Relaxed structures: amorphous Ge25Te55Se20

A learned potential made each cell by melting and quenching, and DFT then relaxed it at 0 K.

A cell of the glass, with its volume free (25 Ge, 20 Se and 55 Te atoms), relaxed in r2SCAN+rVV10:
100
Lattice="15.0889 0 0 0 15.0889 0 0 0 15.0889" pbc="T T T"
Ge 4.547 7.786 0.01
Te 2.907 2.802 0.06
Ge 1.82 12.886 0.063
Ge 0.99 6.982 0.178
Se 13.149 14.435 0.185
Te 13.578 7.841 0.336
Se 6.204 9.518 0.5
Se 2.536 8.86 0.676
Se 4.617 5.537 0.826
Te 6.737 2.417 0.912
Se 3.809 12.238 1.335
Te 7.445 12.608 2.021
Se 0.022 2.087 2.16
Ge 14.018 0.004 2.268
Te 1.128 5.413 2.273
Ge 7.258 10.064 2.624
Se 3.453 0.608 2.764
Te 13.761 8.921 2.869
Te 7.734 6.492 3.026
Te 9.506 8.693 3.035
Te 0.333 12.974 3.09
Ge 2.934 13.433 3.161
Te 9.936 0.592 3.316
Te 11.214 11.586 3.273
Ge 14.435 6.546 3.79
Ge 9.227 13.215 3.812
Ge 1.564 1.54 3.893
Te 12.322 5.001 3.859
Se 4.034 6.477 4.15
Se 1.986 9.82 4.105
Te 12.451 0.275 4.381
Se 5.931 9.854 4.569
Te 6.688 3.429 4.671
Se 2.39 3.518 4.838
Ge 6.09 7.492 4.758
Ge 2.578 7.884 5.392
Te 3.978 12.984 5.529
Te 0.598 14.965 5.706
Ge 11.55 10.944 5.802
Se 7.898 12.954 5.8
Te 5.702 1.154 5.916
Ge 2.399 11.001 6.112
Te 0.414 6.624 6.188
Te 9.566 9.292 6.315
Te 13.758 9.644 6.344
Te 11.827 5.701 6.45
Ge 3.539 2.449 6.647
Te 9.512 2.405 6.574
Ge 6.457 4.652 6.992
Se 6.705 7.041 7.024
Se 11.571 12.93 7.123
Te 3.781 9.131 7.371
Te 0.179 11.707 7.379
Te 13.57 3.777 7.51
Ge 9.265 12.864 7.757
Se 4.265 4.336 7.907
Te 1.703 1.169 8.023
Te 11.613 1.658 8.162
Te 5.608 12.095 8.505
Te 8.311 3.888 8.639
Te 9.58 10.438 8.971
Te 12.147 7.914 9.241
Te 1.296 8.822 9.575
Te 6.918 10.015 9.748
Te 9.06 14.69 9.652
Te 2.007 6.07 9.755
Ge 13.752 5.155 9.923
Te 5.528 0.904 9.964
Ge 4.823 13.559 10.575
Te 11.41 4.095 10.787
Se 8.552 7.186 10.802
Te 2.255 2.911 10.886
Te 2.212 13.204 10.864
Ge 14.659 3.021 11.026
Te 13.615 0.612 11.054
Te 14.067 9.049 11.09
Te 10.89 13.132 11.073
Ge 10.832 7.608 11.469
Te 8.986 2.114 11.995
Te 14.227 12.577 12.147
Ge 6.406 1.657 12.31
Se 5.446 3.866 12.368
Te 5.063 7.671 12.529
Se 10.982 9.759 12.485
Te 1.592 6.563 12.669
Te 5.942 12.633 12.687
Te 11.892 5.765 12.932
Ge 7.638 7.576 12.979
Te 2.945 11.419 12.959
Ge 1.662 3.993 13.177
Ge 14.745 14.927 13.366
Se 14.495 3.294 13.465
Te 9.678 13.398 13.525
Te 0.255 10.512 13.645
Te 2.427 0.393 13.841
Te 10.387 0.902 14.02
Te 8.868 9.648 14.015
Te 5.898 0.074 14.364
Se 8.253 5.758 14.424
Ge 6.275 4.461 14.523

A cell of the glass, with its volume free (25 Ge, 20 Se and 55 Te atoms), relaxed in r2SCAN+rVV10:
100
Lattice="15.1802 0 0 0 15.1802 0 0 0 15.1802" pbc="T T T"
Se 13.544 9.972 0.075
Te 6.158 12.701 0.125
Te 0.729 4.453 0.485
Ge 6.192 5.987 0.633
Ge 14.176 7.796 0.855
Se 1.6 11.854 0.892
Te 0.26 0.456 0.962
Te 9.889 2.581 1.396
Ge 13.459 4.11 1.396
Te 5.105 1.333 1.645
Se 4.199 6.329 1.821
Ge 2.074 9.656 1.793
Se 8.27 6.055 1.963
Te 12.294 6.391 2.022
Te 12.888 15.106 2.029
Te 10.239 9.207 2.145
Se 0.381 8.279 2.746
Te 10.455 11.897 2.805
Ge 8.287 3.843 3.116
Te 4.094 9.955 3.363
Te 13.605 2.767 3.68
Te 2.336 14.253 3.842
Te 5.026 14.849 3.83
Te 2.037 4.27 3.935
Ge 4.448 5.2 3.924
Te 10.08 0.132 4.007
Se 6.055 3.425 4.042
Se 14.513 12.633 3.954
Ge 2.919 11.872 4.691
Ge 12.325 11.905 4.656
Ge 11.279 2.325 4.837
Se 9.735 4.188 5.089
Se 4.837 6.874 5.529
Te 8.881 7.741 5.607
Te 12.451 9.457 5.604
Te 7.797 10.264 5.609
Te 0.621 10.98 5.56
Se 4.756 12.397 6.125
Te 11.306 13.609 6.385
Ge 6.96 5.954 6.483
Te 8.199 1.73 6.617
Te 1.346 4.158 6.589
Te 1.171 7.528 6.604
Te 1.2 1.422 6.834
Se 12.702 6.089 6.843
Te 12.262 1.994 7.291
Te 3.839 0.972 7.41
Te 5.601 9.716 7.393
Te 7.105 14.579 7.686
Ge 12.412 10.028 8.141
Ge 11.793 4.383 8.248
Ge 14.481 6.902 8.224
Ge 8.823 11.794 8.166
Te 13.032 12.497 8.403
Te 3.446 7.265 8.514
Ge 4.102 13.21 8.545
Te 2.206 11.159 8.667
Ge 7.834 3.126 8.798
Te 6.577 7.414 8.757
Te 9.369 5.222 8.859
Te 9.974 9.29 9.024
Se 5.718 4.161 9.059
Te 6.305 11.427 9.547
Se 13.859 8.781 9.569
Te 0.729 13.932 9.714
Te 0.094 5.106 9.94
Te 3.959 1.62 10.115
Ge 8.091 14.863 10.073
Te 14.585 1.271 10.306
Te 10.205 13.345 10.467
Se 8.668 1.874 10.667
Te 12.667 4.689 10.654
Te 2.64 7.686 11.116
Ge 2.536 10.292 11.066
Te 2.943 14.412 11.233
Ge 10.443 9.698 11.617
Se 6.611 13.792 11.652
Te 5.999 4.297 11.842
Se 12.321 11.116 11.913
Te 7.748 6.431 12.249
Te 0.727 2.416 12.418
Se 0.609 11.001 12.431
Se 8.392 10.444 12.627
Ge 8.643 12.812 12.56
Se 4.113 11.261 12.654
Te 12.962 14.716 12.684
Ge 13.715 9.196 12.808
Te 10.967 7.742 13.248
Ge 14.212 1.32 14.049
Te 14.969 6.399 13.951
Te 6.21 7.858 14.013
Ge 2.3 10.759 14.117
Te 12.249 3.05 14.514
Te 6.587 3.677 14.721
Te 4.385 14.748 14.816
Ge 10.958 10.062 14.872
Ge 9.206 4.722 15.044
Se 2.772 8.603 14.958
Te 12.156 13.35 15.07
Te 8.781 13.617 15.05

A cell of the glass, with its volume free (25 Ge, 20 Se and 55 Te atoms), relaxed in r2SCAN+rVV10:
100
Lattice="15.045 0 0 0 15.045 0 0 0 15.045" pbc="T T T"
Te 10.93 14.732 0.131
Se 7.64 12.976 0.16
Te 6.904 8.923 0.279
Te 10.91 10.865 0.368
Te 14.91 14.09 0.719
Se 12.351 3.457 0.819
Se 14.584 8.217 0.984
Te 3.798 3.066 1.213
Se 3.213 7.222 1.283
Ge 9.245 9.12 1.382
Te 3.913 14.408 1.48
Se 10.276 7 1.64
Te 7.8 1.509 1.702
Te 6.844 5.787 2.164
Ge 4.307 5.324 2.329
Ge 1.08 6.929 2.287
Te 0.304 4.443 2.444
Te 12.446 11.079 2.7
Te 11.118 0.373 2.752
Te 4.652 10.62 2.789
Ge 5.983 0.139 2.897
Te 1.86 10.627 2.926
Te 13.992 0.307 2.97
Ge 7.294 3.495 3.524
Se 8.564 9.835 3.533
Ge 2.507 2.874 3.627
Te 10.047 4.064 3.691
Se 7.212 13.37 3.85
Ge 9.845 6.701 3.974
Ge 1.461 14.627 4.338
Se 3.584 4.945 4.54
Te 1.063 8.257 4.548
Ge 10.708 10.272 4.501
Te 13.553 4.319 4.727
Ge 5.266 12.313 4.663
Te 5.173 1.601 4.934
Te 1.092 12.106 5.195
Se 5.531 7.645 5.398
Te 11.669 7.956 5.389
Ge 7.804 6.863 5.477
Te 3.817 14.282 5.782
Te 9.483 0.82 5.906
Ge 9.812 3.353 6.254
Te 14.811 6.183 6.306
Te 10.054 12.121 6.251
Te 12.743 12.911 6.317
Te 12.591 0.738 6.382
Te 7.583 4.604 6.825
Te 0.403 15.035 6.798
Se 5.502 11.428 6.86
Se 8.588 8.688 6.963
Ge 6.238 9.193 7.037
Te 12 3.86 7.469
Te 1.324 4.201 7.557
Te 7.517 14.573 8.072
Te 14.272 9.496 8.376
Se 3.291 1.668 8.619
Te 2.867 8.6 8.587
Se 4.81 5.311 9.021
Te 11.594 9.978 9.407
Ge 9.808 13.956 9.389
Te 5.426 9.096 9.541
Te 2.337 12.328 9.533
Te 12.944 13.21 9.463
Te 10.991 7.166 9.586
Te 8.26 7.422 9.617
Te 8.764 11.426 9.785
Se 0.998 5.143 9.866
Ge 14.925 11.481 9.911
Ge 4.582 3.17 10.007
Ge 3.004 6.446 10.042
Se 5.857 13.761 9.951
Se 14.912 1.704 10.272
Te 7.05 2.622 10.265
Ge 2.172 1.242 10.687
Ge 6.789 0.299 11.433
Te 2.174 13.889 11.781
Te 0.605 8.359 11.87
Te 9.323 14.884 11.851
Se 3.236 2.98 11.969
Te 12.1 2.647 12.141
Te 9.697 4.796 12.094
Ge 14.105 0.827 12.332
Te 9.29 10.529 12.33
Te 12.842 13.548 12.316
Te 7.937 6.95 12.507
Te 14.676 10.952 12.512
Te 3.512 7.121 12.555
Te 4.782 11.696 13.011
Te 5.636 5.376 13.052
Se 5.477 0.729 13.389
Se 12.31 6.608 13.383
Ge 13.165 4.447 13.848
Se 0.456 4.925 13.792
Ge 7.18 11.076 13.838
Ge 14.603 7.142 13.896
Te 8.477 3.166 14.06
Te 0.752 1.215 14.299
Ge 10.862 2.18 14.485
Ge 5.491 13.708 14.521

A cell of the glass, with its volume free (25 Ge, 20 Se and 55 Te atoms), relaxed in r2SCAN+rVV10:
100
Lattice="14.9457 0 0 0 14.9457 0 0 0 14.9457" pbc="T T T"
Ge 2.051 5.889 0.188
Ge 11.032 3.207 0.552
Te 11.923 5.64 0.595
Te 7.804 7.512 0.606
Ge 12.224 14.815 0.551
Se 12.909 9.274 0.913
Ge 5.259 7.492 1.069
Ge 12.331 11.541 1.215
Ge 0.285 8.989 1.322
Te 9.808 11.002 1.528
Ge 8.372 5.21 1.706
Te 9.896 14.76 1.702
Te 1.416 11.3 1.815
Te 6.889 12.497 2.195
Te 14.169 0.015 2.285
Te 2.914 2.216 2.329
Te 14.83 3.535 2.396
Ge 1.391 5.715 2.577
Te 10.539 2.311 2.943
Se 6.511 4.388 2.966
Te 5.434 1.185 3.129
Te 10.594 5.578 3.191
Se 14.91 7.524 3.157
Ge 13.196 12.767 3.225
Te 4.649 13.468 3.504
Ge 4.757 7.562 3.584
Ge 10.132 11.256 4.092
Te 0.235 11.437 4.311
Te 3.735 9.864 4.431
Te 3.204 5.583 4.465
Se 11.274 9.313 4.81
Se 11.436 13.163 4.752
Se 6.713 7.675 4.945
Ge 14.797 3.082 5.013
Te 7.741 11.609 4.996
Te 1.597 14.276 4.982
Ge 7.164 5.325 5.06
Se 9.381 4.804 5.518
Te 2.395 2.215 5.621
Te 7.784 0.987 5.743
Se 13.359 1.294 5.821
Te 13.325 4.943 6.083
Te 14.846 7.171 6.63
Te 5.816 4.223 6.97
Ge 3.855 9.508 7.011
Te 5.6 14.847 7.04
Ge 11.11 9.808 7.134
Te 9.629 0.125 7.64
Te 8.929 11.136 7.612
Te 1.239 13.731 7.635
Se 13.086 11.05 7.669
Ge 14.619 0.903 7.818
Se 1.578 9.696 7.827
Se 4.388 7.407 8.024
Se 5.134 11.24 8.085
Te 1.547 2.742 8.201
Te 10.806 7.433 8.208
Se 9.714 4.182 8.307
Te 8.026 7.895 8.285
Ge 7.581 5.273 8.692
Te 5.842 1.605 9.218
Te 13.886 7.261 9.268
Ge 2.587 8.181 9.409
Ge 8.224 0.69 9.8
Ge 12.701 11.603 9.975
Ge 13.584 0.84 10.058
Te 13.259 3.401 10.38
Ge 5.159 10.725 10.449
Ge 10.653 3.917 10.529
Te 4.051 4.834 10.516
Te 11.713 14.024 10.489
Se 10.607 10.572 10.604
Te 1.276 6.337 10.661
Ge 1.513 11.986 10.698
Te 7.828 13.194 10.897
Te 0.934 0.11 11.109
Te 6.778 4.87 11.169
Se 3.183 9.612 11.239
Te 7.125 9.292 11.493
Se 14.367 10.95 11.51
Te 9.693 1.779 11.699
Te 5.02 13.07 11.681
Te 12.728 7.333 12.279
Te 6.03 1.79 12.616
Te 10.653 5.467 12.695
Te 11.255 9.575 12.842
Te 3.252 2.913 12.875
Te 2.332 12.371 13.293
Te 8.706 13.952 13.592
Te 0.698 4.257 13.681
Ge 0.554 14.364 13.732
Te 6.881 10.566 13.986
Se 12.415 1.793 14.106
Se 12.536 12.837 14.163
Se 1.453 8.116 14.409
Te 8.583 3.506 14.612
Te 6.241 14.734 14.551
Te 2.867 0.765 14.849
Te 4.433 9.634 14.8
Se 4.401 5.531 14.934

A cell of the glass, with its volume free (25 Ge, 20 Se and 55 Te atoms), relaxed in r2SCAN+rVV10:
100
Lattice="14.9855 0 0 0 14.9855 0 0 0 14.9855" pbc="T T T"
Te 9.482 10.855 0.211
Te 11.916 14.449 0.292
Ge 8.726 8.401 0.413
Te 7.906 1.993 0.644
Te 2.573 3.417 0.748
Te 4.032 1.065 0.85
Ge 10.452 1.73 0.919
Te 12.961 8.145 1.055
Te 7.372 14.17 1.448
Te 2.386 8.122 1.616
Te 14.147 11.051 1.56
Ge 4.823 10.05 1.702
Te 13.89 0.642 1.943
Te 5.865 5.2 2.079
Te 7.515 11.301 2.279
Te 0.437 13.395 2.534
Te 10.49 4.818 2.602
Ge 11.426 9.003 2.942
Ge 4.034 6.78 3.039
Te 9.035 7.91 2.954
Te 14.704 5.05 3.073
Te 11.194 2.206 3.369
Te 11.89 11.541 3.356
Ge 3.789 0.669 3.451
Se 2.872 11.512 3.542
Se 5.293 8.644 4.006
Ge 7.25 14.566 4.059
Te 1.54 1.757 4.23
Ge 12.439 5.575 4.2
Ge 3.91 13.412 4.577
Te 5.856 1.696 4.684
Se 3.19 5.379 4.739
Te 0.863 8.822 4.882
Te 8.24 4.724 4.983
Ge 0.984 6.214 5.034
Ge 3.311 9.666 5.059
Se 6.108 12.699 5.117
Te 12.247 7.955 5.21
Te 9.611 14.489 5.246
Te 13.914 13.458 5.434
Te 9.468 11.713 5.481
Se 12.341 4.106 6.071
Ge 0.943 14.976 6.097
Se 2.852 13.677 6.695
Ge 10.112 4.553 6.789
Te 6.463 5.493 6.979
Te 8.795 8.632 6.995
Se 4.024 10.114 7.266
Te 0.238 5.623 7.448
Te 11.182 11.476 7.794
Te 12.295 13.951 7.784
Te 3.631 2.714 7.918
Te 9.619 2.416 8.135
Ge 9.939 6.582 8.211
Te 0.499 1.451 8.253
Te 2.814 6.097 8.381
Se 6.057 3.554 8.562
Se 12.069 7.548 8.695
Ge 2.626 8.685 8.681
Te 0.087 9.253 8.814
Se 5.373 13.636 8.895
Te 7.407 9.513 9.208
Te 0.901 11.911 9.247
Ge 4.125 0.635 9.44
Se 8.913 14.494 9.697
Se 8.866 5.89 10.25
Te 5.379 6.746 10.229
Te 1.721 14.893 10.229
Ge 9.949 3.738 10.338
Se 12.274 4.176 10.717
Ge 6.758 14.414 10.674
Ge 12.339 6.549 10.827
Te 4.086 9.142 10.828
Te 12.039 11.195 11.009
Se 12.185 0.697 11.206
Se 5.551 1.43 11.177
Te 2.38 3.408 11.254
Te 9.275 9.914 11.263
Te 14.809 6.947 11.617
Ge 9.874 0.405 11.682
Te 14.709 12.141 11.759
Te 3.941 12.559 11.882
Ge 4.058 5.292 11.988
Se 8.911 2.571 12.142
Ge 10.755 7.881 12.247
Te 6.689 12.898 12.776
Se 5.977 4.455 13.222
Te 1.091 10.097 13.207
Se 0.092 1.164 13.28
Se 9.53 13.811 13.338
Ge 12.73 1.315 13.453
Ge 1.071 3.346 13.548
Te 12.2 9.694 13.565
Te 14.344 5.344 13.883
Te 2.916 6.751 13.92
Te 9.698 6.397 14.079
Te 2.792 11.944 14.354
Se 11.815 3.231 14.559
Te 6.254 8.633 14.574
Ge 5.333 6.154 14.716

A cell of the glass, with its volume free (25 Ge, 20 Se and 55 Te atoms), relaxed in r2SCAN+rVV10:
100
Lattice="15.096 0 0 0 15.096 0 0 0 15.096" pbc="T T T"
Ge 2.724 12.451 0.092
Se 3.035 5.791 0.179
Ge 1.503 8.9 0.212
Te 6.055 0.337 0.455
Se 4.631 11.166 0.614
Se 2.525 2.544 0.667
Te 12.674 13.763 1.498
Ge 3.619 0.738 1.623
Se 12.348 4.564 1.605
Ge 7.637 5.918 1.683
Se 6.07 7.748 1.684
Se 6.645 3.717 1.877
Se 2.252 13.894 1.941
Te 10.696 10.037 1.953
Ge 3.961 6.77 2.171
Te 2.512 8.903 2.611
Se 14.548 1.615 2.803
Te 10.316 2.156 2.779
Te 12.824 11.457 2.96
Ge 12.413 0.603 3.253
Ge 13.911 3.835 3.294
Se 0.687 5.272 3.374
Te 9.471 6.387 3.593
Se 6.033 13.175 3.662
Se 4.209 1.559 3.77
Te 8.684 0.258 3.901
Te 14.32 7.302 3.855
Te 4.161 5.336 4.368
Te 8.4 8.898 4.403
Te 4.745 11.133 4.767
Ge 4.638 14.612 4.9
Te 0.471 13.05 4.978
Se 12.859 3.877 5.383
Ge 12.411 6.293 5.455
Te 9.456 11.592 5.516
Ge 2.995 12.915 5.584
Te 4.828 7.538 5.83
Te 12.435 15.047 5.777
Te 8.931 4.267 5.866
Te 2.494 9.068 6.112
Ge 9.876 0.267 6.214
Te 1.617 1.83 6.356
Se 5.61 0.124 6.995
Ge 8.714 9.514 6.976
Te 7.545 6.085 7.43
Te 8.694 13.441 7.489
Ge 0.364 12.881 7.634
Te 5.408 3.587 7.665
Ge 3.833 1.538 7.758
Te 10.999 8.285 7.812
Te 9.158 2.188 7.918
Te 6.292 10.202 7.928
Te 13.388 6.477 8.107
Te 2.906 12.771 8.162
Te 0.328 3.276 8.373
Te 11.484 4.09 8.525
Te 1.321 6.256 8.502
Te 14.477 10.69 8.599
Te 11.945 11.819 8.555
Te 2.391 8.882 8.876
Te 14.564 14.975 8.947
Te 3.923 5.134 9.426
Ge 8.579 6.207 9.892
Se 3.334 1.05 10.064
Ge 2.274 3.158 10.158
Ge 12.758 13.616 10.231
Ge 6.727 9.569 10.421
Te 10.731 0.167 10.603
Te 10.675 7.803 10.555
Se 8.191 4.017 10.845
Te 9.081 10.998 10.82
Te 12.319 3.13 10.975
Se 6.667 7.285 11.024
Te 6.646 14.932 11.161
Te 12.956 9.661 11.422
Te 4.673 10.738 11.533
Ge 8.896 13.637 11.535
Ge 10.085 3.87 12.25
Te 14.539 7.589 12.291
Te 1.527 3.817 12.51
Te 13.792 12.853 12.544
Te 3.052 13.695 12.928
Te 14.861 0.266 12.952
Se 5.366 3.817 13.17
Ge 5.644 13.937 13.319
Ge 3.491 2.155 13.466
Te 10.685 6.108 13.5
Ge 9.535 11.036 13.481
Ge 5.892 11.488 13.731
Te 3.339 7.824 13.781
Se 9.362 13.387 13.879
Te 12.696 1.599 14.131
Te 9.285 2.175 14.087
Te 8.117 6.513 14.278
Te 11.639 9.771 14.405
Se 7.607 10.022 14.428
Ge 6.822 2.895 14.707
Te 13.886 4.071 14.733
Te 14.333 7.571 15.077
Se 0.735 11.159 15.06
